Relaxed point defects in ScTaN2 (P63/mmc)

Each is one defect in a periodic cell, named by the atoms that it adds and removes. Nearby atoms may have rearranged, and its site needn't be the most stable one. Unless it was free, the lattice is the bulk crystal's, which may come from another functional.

O in place of one N atom (N47OSc24Ta24), relaxed in r2SCAN:
96
Lattice="0 0 10.5906 9.1735 5.2963 0 -9.1735 5.2963 0" pbc="T T T"
Sc 0 0.003 0.002
Sc -4.586 2.647 0.001
Sc -1.527 2.647 0.002
Sc 1.527 2.647 0.002
Sc 4.586 2.647 0.001
Sc -6.11 5.293 0.009
Sc -3.056 5.296 0.001
Sc 0 5.302 0.009
Sc 3.056 5.296 0.001
Sc 6.11 5.293 0.009
Sc -1.529 7.946 0.001
Sc 1.529 7.946 0.001
N -1.529 0.883 1.317
N 1.529 0.883 1.317
N -6.113 3.53 1.319
N -3.056 3.53 1.317
N 0 3.531 1.317
N 3.056 3.53 1.317
N 6.113 3.53 1.319
N -4.584 6.178 1.319
N -1.529 6.182 1.319
N 1.529 6.182 1.319
N 4.584 6.178 1.319
N 0 8.83 1.317
Ta 0 1.765 2.647
Ta -7.643 4.413 2.648
Ta -1.528 4.415 2.648
Ta 1.528 4.415 2.648
Ta 7.643 4.413 2.648
Ta -6.115 7.06 2.648
Ta -3.058 7.062 2.649
Ta 3.058 7.062 2.649
Ta 6.115 7.06 2.648
Ta -4.586 4.413 2.651
Ta 4.586 4.413 2.651
Ta 0 7.063 2.651
N -1.529 0.883 3.984
N 1.529 0.883 3.984
N -6.115 3.53 3.981
N -3.06 3.532 3.98
N 0 3.53 3.984
N 3.06 3.532 3.98
N 6.115 3.53 3.981
N -4.585 6.179 3.981
N -1.529 6.18 3.981
N 1.529 6.18 3.981
N 4.585 6.179 3.981
N 0 8.825 3.98
Sc -1.56 2.666 5.25
Sc 1.56 2.666 5.25
Sc 0 10.557 5.25
Sc -6.113 5.295 5.296
Sc -3.061 5.301 5.299
Sc 0 5.299 5.296
Sc 3.061 5.301 5.299
Sc 6.113 5.295 5.296
Sc -4.581 7.944 5.299
Sc -1.532 7.94 5.299
Sc 1.532 7.94 5.299
Sc 4.581 7.944 5.299
N -3.044 1.763 6.61
O 0 1.765 6.575
N 3.044 1.763 6.61
N -7.65 4.426 6.61
N -4.585 4.412 6.613
N -1.52 4.403 6.61
N 1.52 4.403 6.61
N 4.585 4.412 6.613
N 7.65 4.426 6.61
N -3.058 7.062 6.614
N 0 7.064 6.613
N 3.058 7.062 6.614
Ta -6.114 3.531 7.943
Ta -3.05 3.526 7.941
Ta 3.05 3.526 7.941
Ta 6.114 3.531 7.943
Ta -4.586 6.177 7.943
Ta -1.527 6.181 7.943
Ta 1.527 6.181 7.943
Ta 4.586 6.177 7.943
Ta 0 8.836 7.941
Ta 0 3.554 7.963
Ta -7.625 6.168 7.963
Ta 7.625 6.168 7.963
N 0 1.765 9.251
N -7.639 4.42 9.276
N -4.583 4.411 9.275
N -1.521 4.416 9.276
N 1.521 4.416 9.276
N 4.583 4.411 9.275
N 7.639 4.42 9.276
N -6.118 7.054 9.276
N -3.058 7.062 9.276
N 0 7.066 9.275
N 3.058 7.062 9.276
N 6.118 7.054 9.276
